Relaxed structures from a DFT study of the aqueous cleavage of the Ti-O bond of Ti(OH)3-OTi(OH)3 (a cluster model of TiO2) by HF2⁻ with NH4⁺; 3 further explicit waters, its parts already together

They can include metastable forms and fragments. Learned potentials proposed many of the starting structures.

The reactants' complex (2 F, 17 H, 1 N, 10 O and 2 Ti atoms, singlet), relaxed in B3LYP-D4 in a continuum of water:
32
pbc="F F F"
O -3.147 -0.847 1.459
Ti -1.896 0.276 0.834
O -0.982 1.17 2.18
O -2.628 1.539 -0.232
O -0.655 -0.685 -0.104
Ti 0.827 -1.681 0.212
O 1.999 -0.76 1.189
O 1.674 -2.017 -1.392
O 0.288 -3.224 1.068
F -0.757 3.217 -1.004
F 2.65 1.588 0.427
N 0.013 1.069 -2.44
O 0.649 2.858 0.953
O 2.767 0.55 -2.045
O -2.35 -3.364 1.855
H -2.91 -1.809 1.621
H -0.825 0.825 3.073
H -2.007 2.25 -0.559
H 2.291 0.176 0.944
H 1.239 -2.482 -2.125
H 0.874 -3.734 1.652
H -0.341 1.02 -3.4
H -0.262 1.977 -1.991
H 2.545 -0.39 -1.879
H 0.069 3.036 0.092
H -0.385 0.305 -1.874
H 1.521 2.323 0.698
H 0.095 2.251 1.529
H 2.793 0.957 -1.146
H -2.796 -3.997 1.27
H 1.054 0.963 -2.427
H -1.407 -3.361 1.56

The products' complex (2 F, 17 H, 1 N, 10 O and 2 Ti atoms, singlet), relaxed in B3LYP-D4 in a continuum of water:
32
pbc="F F F"
O 0.924 1.589 -3.703
Ti 1.067 0.998 -1.958
O -0.15 1.626 -0.96
O 2.711 1.511 -1.194
O 0.875 -0.901 -1.896
Ti -1.156 -0.083 2.769
O 0.147 1.167 1.651
O -2.521 0.815 2.009
O -0.576 -1.519 1.832
F -0.187 0.617 4.168
F -2.198 -1.051 3.955
N -1.657 -1.55 -0.836
O 2.749 0.561 1.399
O 1.716 -1.856 0.507
O -2.719 1.108 -0.663
H 0.22 2.171 -4.026
H -1.432 -1.667 0.171
H 3.526 1.361 -1.699
H 1.125 0.966 1.675
H -2.645 0.95 1.029
H 2.842 0.968 0.504
H 0.316 -1.648 1.4
H -2.125 -2.386 -1.198
H -0.758 -1.382 -1.345
H 2.059 -2.759 0.438
H 1.247 -1.421 -2.626
H -1.792 1.42 -0.864
H 2.567 -0.381 1.191
H 1.459 -1.581 -0.412
H -0.044 1.329 0.684
H -2.266 -0.719 -0.938
H -3.326 1.747 -1.065

An intermediate (2 F, 17 H, 1 N, 10 O and 2 Ti atoms, singlet), relaxed in B3LYP-D4 in a continuum of water:
32
pbc="F F F"
O -1.225 0.869 1.917
Ti 0.323 -0.182 2.092
O -0.124 -1.962 2.374
O 1.353 0.442 3.465
O 1.124 -0.084 0.558
Ti 1.121 0.163 -1.37
O 2.442 -0.67 -1.937
O 3.058 -2.929 -0.485
O -0.356 -1.338 -1.386
F 1.671 1.961 -1.086
F 0.112 0.797 -2.86
N -0.67 3.034 0.144
O -2.128 2.045 -2.099
O -2.514 -0.118 -0.373
O 0.394 -3.414 0.094
H -1.783 1.051 2.69
H -0.9 2.332 0.881
H -1.211 -0.974 -1.013
H 2.242 0.821 3.377
H 2.904 -2.129 -1.045
H -0.12 -2.146 -0.839
H 3.472 -3.575 -1.077
H 0.293 2.861 -0.193
H -0.755 3.985 0.513
H -1.316 2.893 -0.659
H -1.352 1.64 -2.55
H -0.28 -2.33 3.258
H -2.696 2.406 -2.795
H -2.536 0.654 -0.981
H -2.151 0.241 0.467
H 0.241 -3.011 0.979
H 1.366 -3.336 -0.061

An intermediate (2 F, 17 H, 1 N, 10 O and 2 Ti atoms, singlet), relaxed in B3LYP-D4 in a continuum of water:
32
pbc="F F F"
O 0.367 1.554 2.121
Ti 1.38 0.884 0.7
O 3.128 0.675 1.092
O 1.201 1.97 -0.747
O 0.687 -0.716 0.301
Ti 0.152 -2.093 -0.76
O -1.845 -1.419 -0.128
O 1.861 -2.872 -0.815
O -0.099 -1.542 -2.45
F -0.656 -3.711 -0.389
F -2.562 0.85 -0.916
N -2.027 2.613 0.975
O 3.99 -1.802 0.5
O -1.659 -0.456 2.614
O -0.626 1.093 -2.567
H 0.756 1.948 2.918
H 3.534 -0.222 0.906
H 0.555 1.738 -1.464
H -2.561 -2.045 -0.318
H 1.981 -3.777 -1.141
H -0.283 -0.574 -2.62
H -2.156 -0.505 -0.457
H -2.262 1.911 0.214
H -1.161 2.311 1.469
H -1.879 3.538 0.56
H -2.8 2.672 1.645
H 3.238 -2.21 -0.004
H 4.739 -1.809 -0.115
H -0.952 0.213 2.52
H -1.728 -0.852 1.723
H -1.448 1.067 -1.991
H -0.864 1.569 -3.376
